Relaxed structures from a DFT study of one Co atom on free-standing monolayer InSe with one Se vacancy in the upper face

They can include metastable forms and reference structures, such as a clean host or a free molecule. Learned potentials proposed many of the starting structures, and made any amorphous part.

A slab (CoIn32Se31, net moment 3 μB), relaxed in r2SCAN+rVV10:
64
Lattice="16.0297 0 0 -8.0149 13.8821 0 0 0 19" pbc="T T F"
Se -5.981 10.367 6.747
Se 8.022 13.828 6.673
Se 6.016 3.452 6.843
Se -0.012 6.944 6.823
Se 3.981 6.92 6.84
Se 8.014 6.914 6.826
Se -2.001 10.405 6.819
Se 1.986 10.403 6.824
Se 5.96 10.369 6.752
Se -3.998 13.877 6.803
Se 4.03 13.869 6.843
Se 8.026 0.004 6.875
Se 1.965 3.44 6.85
Se 10.028 3.448 6.856
Se 14.055 3.41 6.888
Se 12.031 6.911 6.863
In 8.007 11.523 7.989
In 14.106 1.05 8.146
In 1.95 1.067 8.059
In 5.993 1.137 8.124
In 10.058 1.133 8.138
In -0.007 4.645 8.115
In 3.984 4.592 8.067
In 8.021 4.614 8.119
In 12.05 4.585 8.103
In -2.003 8.105 8.114
In 1.984 8.101 8.108
In 6.006 8.093 8.078
In 10.01 8.1 8.091
In 4.007 11.545 8.093
In -4.025 11.556 8.063
In -0.006 11.556 8.114
In 4.032 4.628 10.846
In -4.072 11.603 10.849
In 7.903 11.79 10.804
In 14.538 0.728 10.912
In 1.725 1.062 10.863
In 10.125 1.146 10.924
In 5.952 1.157 10.912
In 8.026 4.616 10.907
In 12.008 4.621 10.885
In -0.036 4.793 10.904
In 1.991 8.135 10.898
In 6.02 8.117 10.863
In -2.033 8.153 10.902
In 9.969 8.164 10.879
In -0.022 11.583 10.899
In 4.007 11.57 10.883
Se 3.845 0.035 12.12
Se 8.023 0.027 12.147
Se 12.21 0.004 12.121
Co -0.012 2.501 12.146
Se 4.002 6.94 12.133
Se 11.988 6.965 12.139
Se 6.03 10.427 12.129
Se 9.894 10.529 12.087
Se 5.998 3.477 12.178
Se 10.032 3.466 12.197
Se 8.005 6.946 12.157
Se -0.024 7.039 12.228
Se 1.993 10.441 12.178
Se -2.069 10.471 12.163
Se 2.057 3.538 12.313
Se 13.967 3.477 12.327

A slab (CoIn32Se31, net moment 3 μB), relaxed in r2SCAN+rVV10:
64
Lattice="16.0297 0 0 -8.0149 13.8821 0 0 0 19" pbc="T T F"
Se 5.96 10.353 6.748
Se 7.986 13.814 6.674
Se 9.993 3.438 6.844
Se -0.008 6.93 6.823
Se 7.995 6.9 6.826
Se 12.027 6.905 6.841
Se -2.007 10.389 6.824
Se 1.98 10.391 6.82
Se 10.049 10.354 6.753
Se -4.051 13.854 6.843
Se 3.977 13.863 6.803
Se 1.954 3.395 6.888
Se 5.981 3.434 6.856
Se 14.044 3.426 6.851
Se 3.978 6.897 6.863
Se -0.032 13.872 6.875
In 8.002 11.509 7.989
In 1.903 1.036 8.146
In 5.951 1.118 8.139
In 10.015 1.123 8.125
In 14.059 1.053 8.059
In -0.013 4.631 8.115
In 3.959 4.571 8.103
In 7.988 4.599 8.12
In 12.025 4.577 8.068
In -2.005 8.086 8.109
In 1.982 8.091 8.114
In 5.999 8.086 8.092
In 10.003 8.079 8.079
In -4.028 11.531 8.094
In -0.014 11.541 8.115
In 4.004 11.542 8.064
In 11.977 4.613 10.847
In 4.051 11.588 10.85
In 8.105 11.776 10.804
In 1.471 0.714 10.911
In 14.284 1.046 10.864
In 5.884 1.131 10.924
In 10.057 1.142 10.912
In 4.001 4.606 10.885
In 7.983 4.601 10.908
In 0.015 4.777 10.904
In -2.012 8.12 10.899
In 2.012 8.138 10.902
In 6.04 8.15 10.879
In 9.989 8.102 10.864
In -4.028 11.555 10.884
In 0.001 11.568 10.9
Se 7.985 0.012 12.147
Se 12.163 0.02 12.12
Co -0.009 2.485 12.147
Se 12.007 6.925 12.133
Se 4.021 6.95 12.139
Se 9.979 10.413 12.13
Se 6.115 10.514 12.087
Se -4.216 13.871 12.121
Se 5.976 3.451 12.197
Se 10.011 3.462 12.179
Se 8.004 6.931 12.158
Se 0.004 7.023 12.229
Se -2.014 10.426 12.179
Se 2.048 10.456 12.163
Se 2.042 3.461 12.326
Se 13.952 3.523 12.314

A slab (CoIn32Se31, net moment 1 μB), relaxed in r2SCAN+rVV10:
64
Lattice="16.0297 0 0 -8.0149 13.8821 0 0 0 19" pbc="T T F"
Se 2.026 3.593 6.747
Se -7.934 13.758 6.695
Co 0.04 2.229 6.783
Se -3.955 13.878 6.821
Se 8.058 0.005 6.937
Se 6.022 3.468 6.926
Se 10.061 3.453 6.949
Se 14.016 3.481 6.893
Se 4.004 6.923 6.932
Se 8.024 6.919 6.923
Se -0.015 6.97 6.896
Se -2.013 10.414 6.887
Se 2.006 10.414 6.907
Se 6.001 10.394 6.894
Se 10.011 10.383 6.879
Se 4.061 13.865 6.941
Se 12.022 6.896 6.96
In -4.027 11.579 8.137
In 2.11 1.14 8.2
In 6.019 1.133 8.179
In 10.073 1.133 8.228
In 4.038 4.624 8.228
In 8.039 4.611 8.203
In 0.022 4.703 8.229
In -2.012 8.119 8.189
In 1.995 8.108 8.186
In 6.02 8.096 8.182
In 10.015 8.101 8.2
In 4.015 11.54 8.212
In 8.016 11.505 8.245
In -0.007 11.556 8.181
In 14.099 1.021 8.296
In 12.002 4.622 8.302
In -4.112 11.624 10.925
In 5.942 1.145 10.968
In 10.116 1.117 11.015
In 1.662 1.184 11.021
In 0.006 4.636 11.024
In 3.995 4.602 11.011
In 8.053 4.604 10.992
In -2.043 8.132 10.973
In 1.97 8.106 10.974
In 6.014 8.089 10.968
In 9.968 8.153 10.991
In 3.978 11.545 11.007
In -0.055 11.566 10.967
In 14.585 0.767 11.073
In 12.099 4.531 11.084
In 7.777 11.845 11.059
Se 8.002 0.006 12.215
Se 3.832 0.058 12.175
Se 14.136 3.268 12.2
Se 6.022 3.458 12.245
Se 3.987 6.941 12.226
Se 11.999 6.936 12.232
Se -2.107 10.46 12.221
Se 9.865 10.543 12.178
Se 4.173 13.869 12.217
Se 10.039 3.432 12.297
Se 2.002 3.508 12.305
Se 8.007 6.924 12.259
Se -0.046 6.968 12.256
Se 1.94 10.412 12.258
Se 5.946 10.354 12.299

A slab (CoIn32Se31, net moment 1 μB), relaxed in r2SCAN+rVV10:
64
Lattice="16.0297 0 0 -8.0149 13.8821 0 0 0 19" pbc="T T F"
Co 13.96 1.191 6.454
Se 11.965 0.001 6.994
Se 15.969 0.034 6.963
Se 13.997 3.514 7
Se 7.999 0.011 7.128
Se 1.996 3.479 7.073
Se 5.988 3.473 7.097
Se 9.98 3.492 7.089
Se -0.009 6.928 7.09
Se 4.011 6.937 7.106
Se 12.006 6.948 7.126
Se 7.999 6.958 7.096
Se -6.012 10.441 7.096
Se -2.004 10.411 7.087
Se 2.01 10.424 7.09
Se 5.999 10.412 7.07
Se -4.037 13.868 7.1
In 1.936 1.158 8.347
In 7.981 11.622 8.343
In 5.968 1.16 8.377
In 10.016 1.187 8.364
In -0.007 4.604 8.356
In 3.986 4.624 8.384
In 7.975 4.649 8.377
In 11.994 4.613 8.364
In -1.998 8.105 8.373
In 1.997 8.1 8.355
In 6.002 8.117 8.382
In 9.994 8.132 8.374
In -4 11.563 8.393
In -0.003 11.559 8.372
In 4.024 11.586 8.353
In 13.963 1.192 8.94
In 2.021 8.089 11.135
In 1.755 0.771 11.157
In 5.962 1.153 11.16
In 10.06 1.17 11.164
In -0.035 4.553 11.156
In 3.944 4.553 11.173
In 12.03 4.587 11.164
In 7.97 4.652 11.165
In -1.973 8.076 11.156
In 9.996 8.141 11.157
In 6.044 8.189 11.172
In -3.943 11.531 11.187
In 0.035 11.554 11.156
In 4.057 11.638 11.154
In 8.229 11.968 11.154
In 14.388 0.954 11.805
Se 1.919 3.232 12.328
Se 6.176 10.604 12.325
Se 8.012 0.007 12.388
Se 5.983 3.464 12.446
Se 9.987 3.488 12.421
Se 0.037 6.89 12.401
Se 4.025 6.931 12.395
Se 12.014 6.941 12.388
Se 8.006 6.968 12.444
Se 2.069 10.408 12.399
Se -5.996 10.45 12.439
Se -4.038 13.849 12.439
Se -2.02 3.529 12.546
Se -1.939 10.375 12.458
Se 3.955 13.869 12.543

A slab (CoIn32Se31, net moment 1 μB), relaxed in r2SCAN+rVV10:
64
Lattice="16.0297 0 0 -8.0149 13.8821 0 0 0 19" pbc="T T F"
Se 5.912 10.321 6.732
Se -7.887 13.863 6.697
Se 10.039 10.365 6.815
Co 6.078 12.721 6.781
Se 4.014 0.018 6.878
Se 11.998 0.008 6.884
Se -1.972 3.432 6.934
Se 10.045 3.438 6.945
Se 2.001 3.479 6.894
Se 6.024 3.469 6.918
Se -0.01 6.936 6.901
Se 4.011 6.947 6.927
Se 8.012 6.928 6.922
Se 12.03 6.897 6.932
Se -2.02 10.415 6.883
Se 1.966 10.409 6.894
Se 8.041 0.02 6.956
In -4.036 11.575 8.134
In 2.042 1.178 8.246
In 5.994 1.154 8.197
In 0.017 4.633 8.208
In 4.003 4.614 8.178
In 8.03 4.61 8.198
In 12.061 4.588 8.223
In -2.006 8.106 8.177
In 1.982 8.096 8.181
In 6.019 8.068 8.222
In 10.034 8.099 8.173
In 3.95 11.51 8.222
In 8.068 11.474 8.192
In -0.032 11.562 8.185
In 10.001 1.173 8.298
In 14.168 1.16 8.291
In -4.117 11.626 10.92
In 5.928 1.169 10.988
In 4.006 4.624 10.963
In 8.043 4.601 10.987
In 12.096 4.561 11.01
In -0.003 4.663 11.003
In -2.039 8.143 10.962
In 1.97 8.119 10.969
In 6.017 8.119 11.005
In 9.985 8.159 10.961
In -0.057 11.583 10.969
In 3.998 11.556 11.017
In 7.812 11.841 11.014
In 14.632 0.867 11.066
In 10.131 1.135 11.079
In 1.633 1.216 11.063
Se 7.999 0.019 12.229
Se 12.246 0.003 12.194
Se 3.808 0.061 12.176
Se -1.919 3.333 12.212
Se 8.021 6.934 12.238
Se 12.001 6.945 12.21
Se 3.989 6.955 12.22
Se 1.951 10.436 12.248
Se -2.105 10.473 12.216
Se 9.873 10.528 12.17
Se 6.011 3.481 12.255
Se 10.053 3.468 12.291
Se 2.011 3.551 12.295
Se -0.042 6.994 12.254
Se 5.969 10.391 12.303

A slab (CoIn32Se31, net moment 3 μB), relaxed in r2SCAN+rVV10:
64
Lattice="16.0297 0 0 -8.0149 13.8821 0 0 0 19" pbc="T T F"
Se 0.035 0.034 6.674
Se 2.019 3.518 6.75
Se 6.026 3.484 6.828
Se 10.023 3.486 6.843
Se 14.017 3.481 6.804
Se -0.004 6.948 6.819
Se -6.02 10.438 6.844
Se -1.997 10.403 6.823
Se 1.998 10.401 6.822
Se -3.954 13.861 6.754
Se 0.022 13.871 6.841
Se 12.005 6.949 6.875
Se 4.02 6.964 6.864
Se 8.02 6.96 6.856
Se 6.041 10.468 6.892
Se 4.045 13.864 6.853
In 2.036 1.172 7.993
In 6.008 1.156 8.079
In 10.052 1.156 8.068
In 14.123 1.155 8.062
In 0.01 4.62 8.064
In 4 4.62 8.092
In 8.015 4.641 8.121
In 12.04 4.622 8.125
In -1.998 8.101 8.114
In 1.988 8.097 8.114
In 6.025 8.143 8.105
In 10.01 8.145 8.138
In -3.996 11.581 8.094
In -0.002 11.551 8.108
In 3.986 11.554 8.117
In 8.06 11.693 8.147
In 1.857 0.953 10.81
In 9.994 1.18 10.846
In -0.009 4.556 10.85
In 14.246 0.965 10.866
In 5.981 1.157 10.865
In 3.966 4.553 10.88
In 8.011 4.644 10.909
In 12.043 4.576 10.912
In 1.961 8.047 10.902
In -2.015 8.073 10.899
In 6.015 8.089 10.886
In 9.965 8.195 10.924
In -0.036 11.54 10.899
In 3.871 11.456 10.906
In -4.018 11.568 10.884
In 8.121 12.228 10.913
Se 3.975 0.009 12.131
Se 1.955 3.309 12.089
Se 14.067 3.315 12.122
Se 3.993 6.901 12.14
Se 11.985 6.936 12.147
Se 9.912 10.573 12.12
Co 5.848 12.621 12.143
Se -0.005 13.879 12.134
Se 6.003 3.461 12.159
Se 10.01 3.457 12.18
Se -0.029 6.858 12.163
Se 8.003 6.956 12.199
Se 1.921 10.344 12.23
Se -2.034 10.389 12.179
Se 11.932 0.015 12.308
Se 6.025 10.359 12.326

A slab (CoIn32Se31, net moment 3 μB), relaxed in r2SCAN+rVV10:
64
Lattice="16.0297 0 0 -8.0149 13.8821 0 0 0 19" pbc="T T F"
Se 0.045 0.129 6.692
Se 2.027 3.587 6.748
Se 4.072 0.005 6.817
Se -2.027 3.513 6.847
Se -5.954 10.45 6.838
Se 8.046 0.01 6.907
Se 12.004 0.012 6.861
Se 6.029 3.52 6.903
Se 10.015 3.507 6.896
Se -0.009 6.979 6.885
Se 4.009 6.988 6.905
Se 8.013 6.994 6.916
Se -1.99 10.426 6.877
Se 2.002 10.422 6.911
Se 11.98 6.985 6.952
Se 6.026 10.486 7.276
In 2.06 1.266 8.001
In 6.027 1.184 8.137
In 14.061 1.168 8.103
In 0.006 4.635 8.099
In 3.988 4.653 8.148
In 10.038 1.197 8.17
In 12.028 4.646 8.18
In 8.031 4.673 8.186
In -2.007 8.127 8.176
In 1.991 8.111 8.188
In 9.987 8.187 8.215
In -3.967 11.607 8.166
In -0.01 11.575 8.179
In 8.304 11.849 8.151
In 6.005 8.019 8.268
In 3.862 11.691 8.269
Co 6.352 11.052 9.672
In 1.987 0.97 10.799
In 14.126 0.827 10.915
In 6.03 1.177 10.919
In -0.018 4.52 10.883
In 3.945 4.55 10.942
In 10.025 1.18 10.96
In 12.036 4.579 10.966
In 8.027 4.677 10.976
In 1.95 8.043 10.976
In 5.962 8.02 11.048
In -2.029 8.08 10.956
In 9.926 8.261 11.008
In -0.052 11.545 10.97
In -4.026 11.574 10.966
In 8.217 12.469 11.004
In 3.825 11.6 11.075
Se 6.055 10.505 11.99
Se 1.94 3.277 12.144
Se 14.058 3.256 12.114
Se 4.034 0.028 12.193
Se 6.008 3.485 12.204
Se -0.052 6.831 12.198
Se 11.961 6.956 12.184
Se 9.888 10.633 12.215
Se -0.001 13.879 12.21
Se 11.99 0.025 12.3
Se 10.009 3.481 12.252
Se 3.927 6.859 12.27
Se 8.015 6.969 12.308
Se 1.898 10.338 12.306
Se -2.045 10.385 12.252

A slab (CoIn32Se31, net moment 3 μB), relaxed in r2SCAN+rVV10:
64
Lattice="16.0297 0 0 -8.0149 13.8821 0 0 0 19" pbc="T T F"
Se 0.057 0.155 6.694
Se 2.016 3.583 6.726
Se 4.087 0.012 6.789
Se 12.02 0.001 6.846
Se -5.952 10.475 6.844
Se 8.061 0.007 6.894
Se 6.028 3.526 6.893
Se 10.018 3.505 6.881
Se 13.99 3.505 6.851
Se -0.027 6.973 6.884
Se 3.975 6.971 6.861
Se 8 7.001 6.905
Se 11.96 6.994 6.947
Se -1.993 10.426 6.861
Se 1.989 10.404 6.88
Se 6.033 10.457 7.406
In 2.096 1.28 8.014
In 6.038 1.185 8.118
In 14.062 1.163 8.107
In 0.002 4.625 8.092
In 3.972 4.648 8.127
In 10.054 1.195 8.154
In 8.037 4.673 8.171
In 12.019 4.654 8.176
In -2.023 8.13 8.167
In 1.982 8.1 8.178
In 9.967 8.203 8.209
In -3.95 11.628 8.157
In -0.012 11.569 8.164
In 8.319 11.885 8.153
In 5.965 7.937 8.276
In 3.815 11.684 8.261
Co 6.544 10.932 9.783
In 2.03 0.979 10.819
In 14.112 0.864 10.926
In 6.058 1.183 10.898
In 10.05 1.175 10.946
In -0.023 4.519 10.876
In 3.932 4.544 10.924
In -2.049 8.089 10.946
In 12.024 4.6 10.962
In 8.038 4.679 10.961
In 5.913 7.943 11.047
In 1.937 8.04 10.972
In 9.898 8.29 11
In -0.053 11.54 10.957
In -4.018 11.605 10.958
In 3.805 11.585 11.044
In 8.225 12.584 11.013
Se 5.988 10.418 12.019
Se 1.939 3.286 12.143
Se 14.043 3.285 12.122
Se 4.088 0.045 12.204
Se 6.011 3.494 12.177
Se 10.011 3.475 12.243
Se -0.074 6.831 12.182
Se 11.933 6.98 12.173
Se -2.051 10.393 12.241
Se -6.157 10.681 12.176
Se 0.022 13.879 12.189
Se 12 0 12.297
Se 3.881 6.825 12.293
Se 8.005 6.967 12.302
Se 1.879 10.329 12.306

A slab (CoIn32Se31, net moment 3 μB), relaxed in r2SCAN+rVV10:
64
Lattice="16.0297 0 0 -8.0149 13.8821 0 0 0 19" pbc="T T F"
Se 0.035 0.016 6.696
Se 11.919 0.006 6.771
Se 5.959 10.319 6.755
Co 6.006 12.726 6.788
Se -2.004 3.503 6.858
Se 5.982 3.454 6.947
Se 10.001 3.456 6.938
Se -4.006 6.939 6.921
Se 0.003 6.935 6.916
Se 7.994 6.934 6.937
Se -5.984 10.394 6.855
Se -2.008 10.417 6.915
Se 1.978 10.399 6.885
Se 3.954 0 6.976
Se 7.995 0.017 6.966
Se 1.977 3.424 6.981
Se 4.012 6.918 6.968
In 5.963 1.149 8.241
In 14.028 1.223 8.207
In -0.024 4.629 8.217
In 3.977 4.593 8.242
In 7.987 4.612 8.21
In 12.031 4.618 8.179
In -1.996 8.102 8.192
In 1.991 8.097 8.197
In 10.017 8.109 8.177
In -4.02 11.548 8.213
In 3.946 11.528 8.192
In 8.066 11.526 8.207
In -0.01 11.56 8.197
In 1.947 1.121 8.325
In 9.984 1.17 8.262
In 6.008 8.069 8.257
In 5.905 1.141 11.03
In 10.099 1.159 11.046
In 14.399 1.222 11.036
In 3.941 4.551 11.03
In 7.974 4.604 10.998
In 12.031 4.625 10.964
In -0.006 4.651 11.011
In -1.978 8.115 10.981
In 2.029 8.134 10.982
In 10.02 8.107 10.962
In 6.053 8.171 11.043
In -3.995 11.555 11.007
In 0.04 11.576 10.982
In 4.099 11.619 10.973
In 8.248 11.857 11.036
In 1.427 0.833 11.082
Se 3.816 0.001 12.209
Se 8.017 0.015 12.237
Se 12.233 0.063 12.184
Se 1.911 3.316 12.213
Se -3.996 6.949 12.225
Se 4.022 6.942 12.236
Se 2.088 10.464 12.242
Se 6.167 10.56 12.191
Se -2.017 3.537 12.304
Se 5.98 3.455 12.303
Se 10.019 3.489 12.259
Se 8.03 6.933 12.256
Se 0.035 6.981 12.266
Se -5.963 10.368 12.299
Se -1.957 10.427 12.264

A slab (CoIn32Se31, net moment 3 μB), relaxed in r2SCAN+rVV10:
64
Lattice="16.0297 0 0 -8.0149 13.8821 0 0 0 19" pbc="T T F"
Se 5.915 10.341 6.726
Se 7.906 13.75 6.696
Se 14.019 3.468 6.846
Se 10.043 10.332 6.79
Se -4.035 13.795 6.842
Se 7.935 0.023 6.946
Se 11.971 0.01 6.851
Se 5.949 3.449 6.903
Se 9.985 3.45 6.88
Se 7.971 6.894 6.892
Se 12.034 6.894 6.894
Se -0.006 6.955 6.878
Se 3.962 6.951 6.859
Se -2.016 10.392 6.859
Se 1.959 10.416 6.883
Se 1.971 3.425 7.41
In 7.95 11.422 8.015
In 14.035 1.118 8.108
In 5.972 8.115 8.127
In 10.004 8.057 8.118
In 4.006 11.564 8.092
In 1.879 0.725 8.155
In 5.891 1.145 8.208
In 9.99 1.143 8.176
In 7.983 4.581 8.17
In 12.003 4.574 8.155
In -2.015 8.105 8.163
In 1.986 8.112 8.176
In -4.035 11.485 8.157
In -0.042 11.565 8.166
In -0.203 4.735 8.26
In 4.122 4.745 8.275
Co 1.809 2.743 9.781
In 8.177 11.63 10.82
In 14.32 1.226 10.928
In 12.019 4.587 10.946
In 10.015 8.041 10.898
In 6.04 8.2 10.924
In -0.019 11.608 10.945
In 4.086 11.639 10.876
In 1.225 0.461 11.015
In 5.781 1.161 10.999
In 10.039 1.165 10.962
In 7.978 4.578 10.961
In -0.121 4.79 11.044
In 4.087 4.784 11.046
In -2.011 8.154 10.956
In 2.016 8.18 10.97
In -4.049 11.555 10.957
Se 1.982 3.482 12.017
Se 12.188 0.074 12.123
Se 6.133 10.555 12.144
Se 7.933 0.053 12.173
Se 10.006 3.471 12.243
Se 7.989 6.925 12.177
Se 12.032 6.919 12.189
Se 10.016 10.316 12.205
Se -2.016 10.458 12.24
Se 2.057 10.526 12.181
Se -4.317 13.87 12.177
Se 5.98 3.461 12.301
Se 14.011 3.486 12.299
Se 0.004 7.086 12.304
Se 4.04 7.103 12.291

A slab (CoIn32Se31, net moment 3 μB), relaxed in r2SCAN+rVV10:
64
Lattice="16.0297 0 0 -8.0149 13.8821 0 0 0 19" pbc="T T F"
Se 8.013 13.838 6.744
Se -1.993 3.492 6.801
Se 1.989 3.49 6.804
Se 6.004 3.457 6.845
Se 10.021 3.457 6.845
Se -4.004 6.933 6.837
Se 4 6.933 6.837
Se 8.013 6.918 6.832
Se -0.002 6.962 6.827
Se -2.007 10.421 6.827
Se 2.003 10.421 6.827
Se 6.001 10.388 6.797
Se 10.025 10.388 6.797
Se -4.014 13.878 6.829
Se 4.008 13.877 6.825
Se 8.012 0.012 6.868
In 1.959 1.153 8.041
In 14.064 1.154 8.034
In 5.988 1.149 8.13
In 10.038 1.149 8.129
In -0.003 4.647 8.099
In 3.993 4.616 8.105
In 8.012 4.611 8.117
In 12.032 4.617 8.104
In -2.007 8.11 8.106
In 2.004 8.11 8.105
In 6.012 8.092 8.098
In 10.014 8.092 8.097
In 8.013 11.538 8.085
In -4.027 11.557 8.096
In -0.002 11.565 8.111
In 4.023 11.558 8.095
In 1.785 1.176 10.83
In 14.234 1.184 10.822
In 5.949 1.148 10.919
In 10.076 1.147 10.918
In 3.993 4.616 10.891
In 8.012 4.597 10.904
In 12.033 4.618 10.89
In -0.002 4.685 10.89
In -2.014 8.129 10.893
In 2.01 8.129 10.893
In 6.02 8.085 10.884
In 10.006 8.085 10.883
In -4.051 11.567 10.881
In -0.002 11.575 10.894
In 4.048 11.567 10.881
In 8.016 11.654 10.888
Se 3.844 0.02 12.12
Se 12.184 0.021 12.12
Se 8.013 0.013 12.159
Se -1.977 3.479 12.162
Se 1.972 3.478 12.161
Se 5.991 3.463 12.184
Se 10.035 3.463 12.182
Se -4.006 6.938 12.157
Se 4.002 6.938 12.157
Se 8.013 6.917 12.166
Se -0.002 6.99 12.173
Se -2.025 10.447 12.166
Se 2.022 10.448 12.165
Se 6.024 10.392 12.163
Se 10.003 10.39 12.164
Co 8.003 13.819 12.256

A slab (CoIn32Se31, net moment 3 μB), relaxed in r2SCAN+rVV10:
64
Lattice="16.0297 0 0 -8.0149 13.8821 0 0 0 19" pbc="T T F"
Se 15.996 0.02 6.37
Se 3.999 0.006 7.225
Se 0 6.94 7.248
Se -1.997 10.407 7.237
Se 10.008 10.415 7.224
Se 8.026 0.009 7.283
Se 12.071 0.002 7.312
Se 2.002 3.444 7.27
Se 14.048 3.426 7.311
Se 6.022 3.475 7.252
Se 10.025 3.466 7.255
Se 4.012 6.937 7.298
Se 8.014 6.927 7.253
Se 12.019 6.926 7.283
Se 2.005 10.41 7.25
Se 6.033 10.425 7.269
In 1.713 0.959 8.204
In 8.041 11.918 8.204
In 14.37 0.958 8.283
In 5.986 1.162 8.52
In 10.052 1.163 8.544
In 0.016 4.627 8.528
In 4.007 4.594 8.534
In 8.026 4.62 8.539
In 12.033 4.594 8.543
In -1.999 8.101 8.524
In 1.991 8.103 8.534
In 6.038 8.115 8.534
In 10.001 8.116 8.52
In -4.017 11.573 8.479
In -0.001 11.561 8.525
In 4.016 11.554 8.529
Co -7.884 13.806 10.029
In 14.313 0.991 11.34
In 5.991 1.183 11.305
In 10.044 1.172 11.325
In 4.029 4.621 11.316
In 8.029 4.619 11.331
In 12.021 4.597 11.324
In 0 4.66 11.306
In -2.018 8.124 11.311
In 1.977 8.112 11.322
In 6.027 8.083 11.316
In 9.987 8.102 11.304
In -4.066 11.602 11.257
In -0.031 11.568 11.312
In 3.979 11.551 11.307
In 1.754 1.163 11.416
In 7.886 11.782 11.416
Se 12.129 0.017 12.514
Se 3.904 0.052 12.511
Se 14.065 3.368 12.514
Se 9.922 10.475 12.511
Se 8.006 0.01 12.573
Se 1.996 3.487 12.6
Se 6.019 3.474 12.615
Se 10.026 3.466 12.63
Se 3.999 6.946 12.578
Se 8.016 6.933 12.614
Se 12.01 6.942 12.572
Se -0.027 6.96 12.61
Se -2.07 10.449 12.574
Se 1.973 10.424 12.609
Se 5.993 10.41 12.601

A slab (CoIn32Se31, net moment 3 μB), relaxed in r2SCAN+rVV10:
64
Lattice="16.0297 0 0 -8.0149 13.8821 0 0 0 19" pbc="T T F"
Se 0 -0.001 6.631
Se 4.017 0.003 6.994
Se 8.014 0.006 7.032
Se 12.013 0.003 6.992
Se 2.012 3.476 6.994
Se 6.016 3.473 7.013
Se 10.013 3.473 7.017
Se 14.018 3.475 6.992
Se -0.001 6.939 6.996
Se 4.013 6.937 7.032
Se 8.014 6.934 7.014
Se 12.017 6.937 7.032
Se -2.004 10.411 6.996
Se 2.004 10.411 6.996
Se 6.009 10.4 6.993
Se 10.019 10.4 6.993
In 1.904 1.098 8.141
In 14.126 1.097 8.141
In 8.014 11.683 8.141
In 6 1.163 8.291
In 10.03 1.161 8.291
In -0.001 4.619 8.268
In 4.007 4.614 8.292
In 8.013 4.627 8.298
In 12.024 4.615 8.292
In -1.995 8.102 8.279
In 1.995 8.102 8.278
In 6.021 8.103 8.292
In 10.008 8.103 8.291
In -4.013 11.57 8.267
In 0 11.559 8.279
In 4.013 11.572 8.268
Co -8.015 13.88 9.588
In 0 4.609 11.047
In -4.024 11.577 11.046
In 4.024 11.578 11.048
In 1.74 1.004 11.078
In 14.29 1.004 11.078
In 5.976 1.167 11.076
In 10.055 1.165 11.076
In 4 4.591 11.077
In 8.014 4.627 11.088
In 12.034 4.59 11.077
In -1.998 8.101 11.066
In 1.996 8.101 11.064
In 6.038 8.123 11.077
In 9.991 8.123 11.076
In 0 11.561 11.065
In 8.015 11.872 11.08
Se 3.901 0.022 12.289
Se 8.015 0.005 12.322
Se 12.129 0.022 12.291
Se 1.97 3.366 12.29
Se 14.061 3.365 12.291
Se 0 6.922 12.339
Se 4.011 6.938 12.322
Se 12.017 6.938 12.322
Se -2.02 10.421 12.339
Se 2.02 10.42 12.339
Se 6.084 10.491 12.291
Se 9.946 10.492 12.291
Se 6.009 3.468 12.369
Se 10.021 3.468 12.366
Se 8.014 6.943 12.369
